Relaxed structures from a DFT study of Al substituting for Sc at the coincidence interface of Al3Sc(111) with N-terminated TiN(111)

They can include metastable forms and reference structures, such as a clean host or a free molecule. Learned potentials proposed many of the starting structures, and made any amorphous part.

A slab (Al54N48Sc18Ti36), relaxed in r2SCAN with the first 36 atoms held:
156
Lattice="8.6688 5.0049 0 -8.6688 5.0049 0 0 0 33.49" pbc="T T F"
Ti -2.889 1.67 12.505
Ti -0.014 1.67 12.505
Ti 2.89 1.67 12.505
Ti -7.231 4.176 12.472
Ti -4.341 4.185 12.505
Ti -1.452 4.176 12.472
Ti 1.438 4.185 12.505
Ti 4.328 4.176 12.472
Ti 7.217 4.185 12.505
Ti -2.904 6.675 12.505
Ti 0.001 6.675 12.505
Ti 2.876 6.675 12.505
N -1.452 2.543 13.804
N 4.328 2.543 13.804
N -8.645 4.993 13.804
N -5.816 4.993 13.804
N -2.866 4.993 13.804
N -0.037 4.993 13.804
N 2.913 4.993 13.804
N 5.742 4.993 13.804
N 1.438 7.548 13.804
N -4.341 2.508 13.945
N 1.438 2.508 13.945
N -1.451 7.513 13.945
Al -5.83 3.368 14.939
Al -2.852 3.368 14.939
Al -0.051 3.368 14.939
Al 2.928 3.368 14.939
Al 5.728 3.368 14.939
Al -7.231 5.793 14.939
Al -1.451 5.793 14.939
Al 4.328 5.793 14.939
Al 0.038 8.373 14.939
Sc -1.452 0.84 15.127
Sc -4.341 5.845 15.127
Sc 1.438 5.845 15.127
N -0.006 0.004 6.503
N -4.341 2.507 6.504
N -1.451 2.507 6.503
N 1.439 2.507 6.504
N 4.328 2.507 6.503
N -5.786 5.009 6.503
N -2.896 5.009 6.503
N -0.006 5.009 6.503
N 2.884 5.009 6.503
N 5.773 5.009 6.503
N -1.451 7.512 6.504
N 1.439 7.512 6.503
Ti -1.451 0.838 7.331
Ti 1.438 0.838 7.332
Ti -5.785 3.341 7.332
Ti -2.895 3.341 7.332
Ti -0.006 3.341 7.332
Ti 2.884 3.341 7.332
Ti 5.773 3.341 7.332
Ti -4.341 5.843 7.331
Ti -1.451 5.843 7.332
Ti 1.439 5.843 7.331
Ti 4.329 5.843 7.332
Ti -0.006 8.346 7.332
N -2.896 1.673 8.868
N -0.007 1.672 8.868
N 2.884 1.673 8.868
N -7.23 4.176 8.867
N -4.341 4.176 8.868
N -1.451 4.176 8.866
N 1.439 4.176 8.868
N 4.328 4.176 8.867
N 7.218 4.176 8.869
N -2.897 6.678 8.868
N -0.006 6.678 8.868
N 2.883 6.678 8.868
Ti -0.008 0.007 10.024
Ti -4.34 2.508 10.034
Ti -1.451 2.506 10.026
Ti 1.439 2.508 10.033
Ti 4.328 2.506 10.025
Ti -5.783 5.011 10.025
Ti -2.897 5.012 10.025
Ti -0.004 5.011 10.026
Ti 2.881 5.012 10.025
Ti 5.775 5.011 10.025
Ti -1.451 7.513 10.034
Ti 1.439 7.511 10.025
N -1.451 0.84 11.29
N 1.438 0.844 11.277
N -5.782 3.34 11.276
N -2.9 3.339 11.277
N -0.002 3.34 11.277
N 2.879 3.34 11.277
N 5.777 3.34 11.276
N -4.341 5.845 11.29
N -1.451 5.85 11.277
N 1.438 5.845 11.29
N 4.328 5.849 11.277
N -0.01 8.345 11.277
Al -2.906 1.681 17.404
Al 0.003 1.682 17.401
Al 2.874 1.681 17.404
Sc -7.231 4.177 17.385
Al -4.341 4.164 17.4
Sc -1.451 4.177 17.385
Al 1.438 4.164 17.4
Sc 4.328 4.177 17.385
Al -2.886 6.687 17.401
Al -0.016 6.686 17.404
Al 2.893 6.687 17.401
Al -1.452 9.169 17.4
Al -0.006 0.007 19.773
Sc -4.342 2.511 19.75
Al -1.452 2.514 19.775
Sc 1.437 2.511 19.75
Al 4.327 2.514 19.775
Al -5.79 5.011 19.775
Al -2.895 5.012 19.773
Al -0.01 5.011 19.775
Al 2.884 5.012 19.773
Al 5.769 5.011 19.775
Sc -1.452 7.516 19.75
Al 1.437 7.519 19.775
Sc -1.454 0.845 22.136
Al 1.436 0.842 22.136
Al -5.79 3.348 22.133
Al -2.896 3.348 22.133
Al -0.011 3.348 22.133
Al 2.883 3.348 22.133
Al 5.769 3.348 22.133
Sc -4.344 5.85 22.136
Al -1.454 5.847 22.136
Sc 1.435 5.85 22.136
Al 4.325 5.847 22.136
Al -0.006 8.353 22.133
Al -2.877 1.667 24.538
Al -0.037 1.667 24.537
Sc -7.236 4.184 24.476
Al -4.346 4.214 24.532
Sc -1.457 4.184 24.476
Al 1.433 4.214 24.532
Sc 4.322 4.184 24.476
Al 7.212 4.214 24.532
Al -5.766 6.672 24.538
Al -2.926 6.672 24.537
Al 0.013 6.672 24.538
Al 2.853 6.672 24.537
Sc -4.349 2.524 26.82
Sc 1.431 2.523 26.819
Sc -1.459 7.529 26.82
Al -0.04 0.036 26.984
Al -1.459 2.494 26.992
Al 4.32 2.494 26.991
Al -5.769 5.04 26.99
Al -2.93 5.041 26.984
Al 0.011 5.04 26.991
Al 2.849 5.041 26.985
Al 5.79 5.04 26.991
Al 1.431 7.498 26.992
